Relaxed crystal structures

Ag2CO3 (P31c), relaxed in HSE06:
{"group": "P31c", "cell": {"a": 9.213, "c": 6.73}, "sites": [["Ag", "6c", 0.0219, 0.3585, 0], ["Ag", "6c", 0.0196, 0.6888, 0.2043], ["C", "2a", 0, 0, 0.0722], ["C", "2b", "1/3", "2/3", 0.2727], ["C", "2b", "1/3", "2/3", 0.7635], ["O", "6c", 0.0813, 0.1603, 0.572], ["O", "6c", 0.1732, 0.5773, 0.2724], ["O", "6c", 0.2294, 0.5082, 0.7622]]}

RbKCO3 (C2/c), relaxed in HSE06:
{"group": "C2/c", "cell": {"a": 5.84, "b": 10.2, "c": 6.878, "beta": 96.61}, "sites": [["Rb", "4e", 0, 0.3334, 0.25], ["K", "4a", 0, 0, 0], ["C", "4e", 0, 0.6668, 0.25], ["O", "4e", 0, 0.793, 0.25], ["O", "8f", 0.1801, 0.3961, 0.7107]]}

K2PdC2 (P-3m1), relaxed in HSE06:
{"group": "P-3m1", "cell": {"a": 5.153, "c": 5.272}, "sites": [["K", "2d", "1/3", "2/3", 0.2815], ["Pd", "1a", 0, 0, 0], ["C", "2c", 0, 0, 0.3809]]}

ScAlCO (P63mc), relaxed in HSE06:
{"group": "P6_3mc", "cell": {"a": 3.241, "c": 10.149}, "sites": [["Sc", "2b", "1/3", "2/3", 0], ["Al", "2a", 0, 0, 0.2166], ["C", "2b", "1/3", "2/3", 0.638], ["O", "2a", 0, 0, 0.3937]]}

ScAlCO (R-3m), relaxed in HSE06:
{"group": "R-3m", "cell": {"a": 3.264, "c": 30.033}, "sites": [["Sc", "3a", 0, 0, 0], ["Sc", "3b", 0, 0, 0.5], ["Al", "6c", 0, 0, 0.239], ["C", "6c", 0, 0, 0.1183], ["O", "6c", 0, 0, 0.3003]]}

RbKCO3 (P21/c), relaxed in HSE06:
{"group": "P2_1/c", "cell": {"a": 5.849, "b": 10.146, "c": 6.894, "beta": 96.02}, "sites": [["Rb", "4e", 0.7471, 0.0829, 0.2273], ["K", "4e", 0.2449, 0.2551, 0.9814], ["C", "4e", 0.2516, 0.9167, 0.2537], ["O", "4e", 0.244, 0.0414, 0.219], ["O", "4e", 0.0741, 0.8569, 0.3063], ["O", "4e", 0.4369, 0.8519, 0.234]]}

Li2CO3 (C2/c), relaxed in HSE06:
{"group": "C2/c", "cell": {"a": 8.287, "b": 4.962, "c": 6.254, "beta": 114.06}, "sites": [["Li", "8f", 0.1981, 0.4488, 0.8389], ["C", "4e", 0, 0.0654, 0.25], ["O", "4e", 0, 0.3208, 0.25], ["O", "8f", 0.1468, 0.9355, 0.3146]]}
